Relaxed structures: Pb2CdO2I2

Sheets with different numbers of (001) layers were taken from layered Pb2CdO2I2, stacked as in the bulk. Indices refer to the conventional cell of the ordered crystal (C2/m). Each sheet stands free in vacuum, and its atoms and in-plane lattice relaxed.

A sheet of Pb2CdO2I2 (C2/m), 1 layer, relaxed in r2SCAN+rVV10:
7
Lattice="6.5728 0.016 0 -1.2289 3.8109 0 0 0 17.6471" pbc="T T F"
I -0.117 2.066 6.577
Pb 3.189 1.029 7.33
O 3.297 3.167 8.398
Cd 0 0 8.824
O 2.047 0.66 9.249
Pb 2.154 2.798 10.317
I 5.461 1.761 11.071

A sheet of Pb2CdO2I2 (C2/m), 1 layer, relaxed in rVV10:
7
Lattice="6.624 -0.0046 0 -1.2506 3.8781 0 0 0 17.6471" pbc="T T F"
I -0.111 2.105 6.501
Pb 3.211 1.036 7.291
O 3.322 3.212 8.379
Cd 0 0 8.824
O 2.051 0.661 9.268
Pb 2.162 2.838 10.356
I 5.484 1.769 11.146

A sheet of Pb2CdO2I2 (C2/m), 2 layers, relaxed in r2SCAN+rVV10:
14
Lattice="6.5766 0.0137 0 -1.231 3.8173 0 0 0 24.7595" pbc="T T F"
I -0.119 2.069 6.582
Pb 3.188 1.028 7.364
O 3.299 3.171 8.42
Cd 5.341 3.829 8.812
O 2.027 0.654 9.272
Pb 2.129 2.794 10.353
I 5.455 1.759 11.086
I 2.237 0.721 13.674
Pb 4.332 3.504 14.406
O 5.665 1.827 15.488
Cd 1.121 2.468 15.948
O 3.162 3.127 16.339
Pb 4.504 1.452 17.396
I 1.234 0.398 18.178

A sheet of Pb2CdO2I2 (C2/m), 2 layers, relaxed in rVV10:
14
Lattice="6.6411 -0.0019 0 -1.2523 3.8832 0 0 0 24.7595" pbc="T T F"
I -0.115 2.106 6.477
Pb 3.213 1.036 7.302
O 3.33 3.217 8.376
Cd 5.379 3.878 8.773
O 2.026 0.653 9.261
Pb 2.129 2.83 10.37
I 5.488 1.77 11.128
I 2.274 0.733 13.631
Pb 4.38 3.556 14.39
O 5.735 1.849 15.498
Cd 1.13 2.508 15.987
O 3.18 3.169 16.383
Pb 4.548 1.467 17.457
I 1.236 0.398 18.282
